Relaxed point defects in SrLa3Ru2Cr2O12 (Pmc21)

Each is one defect in a periodic cell, named by the atoms that it adds and removes. Nearby atoms may have rearranged, and its site needn't be the most stable one. Unless it was free, the lattice is the bulk crystal's, which may come from another functional.

One O vacancy (Cr16La24O95Ru16Sr8, net moment 24 μB), relaxed in r2SCAN:
159
Lattice="15.6837 -0.0193 0 -15.6701 -11.0783 0 -15.6633 -16.6271 -11.0748" pbc="T T T"
Ru -17.625 -20.759 -11.07
Ru -17.616 -26.329 -11.047
O -19.641 -25.95 -11.048
La -23.49 -23.581 -10.975
Sr -15.728 -23.532 -10.969
O -19.642 -20.364 -11.004
O -11.685 -20.389 -11.036
La -7.829 -18.06 -10.971
O -15.615 -26.59 -10.906
Ru -13.699 -26.164 -10.87
O -27.363 -25.915 -10.947
Sr -15.657 -18.006 -10.868
O -17.999 -22.373 -9.92
O -13.333 -22.413 -9.91
O -21.287 -22.311 -9.862
O -10.027 -22.32 -9.854
O -2.321 -16.874 -9.893
O -5.624 -16.782 -9.859
O -13.329 -16.753 -9.789
O -10.023 -16.77 -9.836
O -25.09 -25.075 -9.583
O -21.841 -25.079 -9.582
O -6.177 -19.554 -9.576
O -9.459 -19.547 -9.58
O -13.891 -19.644 -9.454
O -17.397 -19.681 -9.391
O -1.837 -14.154 -9.416
Ru -13.71 -23.756 -8.472
O -15.656 -23.322 -8.454
La -19.615 -20.812 -8.488
La -11.722 -20.834 -8.48
La -3.966 -15.28 -8.492
O -23.499 -23.163 -8.38
O -7.814 -17.655 -8.381
La -11.626 -15.302 -8.42
Cr -25.419 -23.554 -8.349
Cr -21.572 -23.545 -8.334
O -19.628 -18.397 -8.254
Ru -17.61 -18.035 -8.291
Ru -13.702 -18.023 -8.273
Cr -9.741 -18.034 -8.327
Cr -5.892 -18.029 -8.334
O -15.68 -17.643 -8.311
O -11.696 -12.926 -8.322
Ru -1.952 -12.507 -8.313
La -23.505 -20.749 -8.2
O -11.683 -18.426 -8.245
La -7.806 -15.23 -8.201
O -3.969 -12.857 -8.235
Sr -15.615 -20.85 -8.149
Sr -15.693 -15.204 -8.123
O -10.005 -16.531 -7.056
O -5.621 -16.502 -7.086
O -18.028 -16.416 -7.132
O -13.314 -16.445 -7.078
O -10.066 -10.969 -7.086
O -5.618 -10.945 -7.09
O -2.322 -10.894 -7.134
O 2.373 -10.924 -7.11
O -21.854 -19.258 -6.807
O -9.467 -19.296 -6.81
O -13.939 -13.718 -6.819
O -9.484 -13.745 -6.829
O -6.186 -13.729 -6.814
O -13.883 -19.18 -6.683
O -1.736 -13.644 -6.663
O -17.43 -19.169 -6.644
La -11.736 -12.43 -5.771
La -19.639 -17.983 -5.717
La -11.687 -18.022 -5.688
La -3.953 -12.447 -5.721
O -15.659 -15.667 -5.574
O -7.826 -15.629 -5.608
Cr -9.752 -15.256 -5.556
Cr -5.901 -15.256 -5.563
O -7.839 -10.098 -5.617
O 0.04 -10.127 -5.621
Cr -9.769 -9.722 -5.558
Cr -5.906 -9.713 -5.563
Ru -13.711 -15.247 -5.542
Ru -1.941 -15.243 -5.54
O -11.69 -14.842 -5.53
O -3.965 -14.841 -5.474
Ru -1.933 -9.7 -5.535
Ru 1.97 -9.72 -5.526
O -3.965 -9.299 -5.464
O 3.982 -9.345 -5.477
La -7.827 -18.055 -5.437
La -7.84 -12.514 -5.435
Sr -15.642 -18.087 -5.32
Sr 0.049 -12.551 -5.346
O -18 -16.825 -4.375
O -2.306 -11.3 -4.381
O -13.283 -16.843 -4.328
O -10.036 -16.772 -4.309
O -5.613 -16.776 -4.322
O 2.329 -11.331 -4.343
O -10.065 -11.24 -4.32
O -5.614 -11.232 -4.325
O -13.91 -14.091 -3.952
O -9.479 -13.998 -4.038
O -6.184 -13.997 -4.041
O -6.194 -8.451 -4.043
O 6.201 -8.467 -4.048
O -1.73 -14.117 -3.889
O -1.698 -8.612 -3.866
O 1.772 -8.568 -3.887
La -11.689 -15.259 -2.956
La -3.951 -15.264 -2.953
La -3.933 -9.732 -2.952
O -7.832 -12.086 -2.857
La 3.952 -9.76 -2.92
Cr -9.764 -12.463 -2.791
Cr -5.903 -12.466 -2.802
Ru -1.933 -12.486 -2.767
O 0.01 -12.088 -2.766
O -3.959 -7.313 -2.76
Cr -5.905 -6.922 -2.804
Ru -1.95 -6.944 -2.774
Cr 5.92 -6.938 -2.79
O -0.033 -6.552 -2.759
O 7.853 -6.564 -2.848
O -11.7 -12.875 -2.696
O -3.955 -12.849 -2.718
Ru -13.712 -12.469 -2.747
La -7.836 -9.667 -2.668
O 3.99 -7.361 -2.698
Ru 1.972 -6.936 -2.737
La 7.842 -4.14 -2.662
Sr 0.016 -4.107 -2.571
Sr 0.061 -9.655 -2.478
O -5.621 -10.944 -1.561
O -2.299 -10.883 -1.578
O -5.62 -5.401 -1.554
O 5.638 -5.408 -1.556
O -2.368 -5.329 -1.596
O 2.328 -5.295 -1.605
O -13.308 -10.874 -1.528
O -10.058 -10.943 -1.536
O -9.481 -8.176 -1.266
O -6.179 -8.174 -1.277
O 6.199 -2.643 -1.273
O 9.493 -2.646 -1.276
O -1.799 -8.077 -1.134
O 1.774 -8.034 -1.068
O -1.764 -2.522 -1.104
O 1.76 -2.491 -1.12
La -3.969 -6.913 -0.191
La 3.977 -6.911 -0.176
La 11.711 -1.365 -0.183
La 3.929 -1.324 -0.163
O -7.84 -10.089 -0.096
O 7.843 -4.553 -0.086
Cr -9.758 -9.696 -0.013
Cr -5.911 -9.714 -0.037
O 0.014 -4.504 -0.039
Cr 5.912 -4.168 -0.026
Cr 9.772 -4.179 -0.028
Ru 1.97 -4.144 0
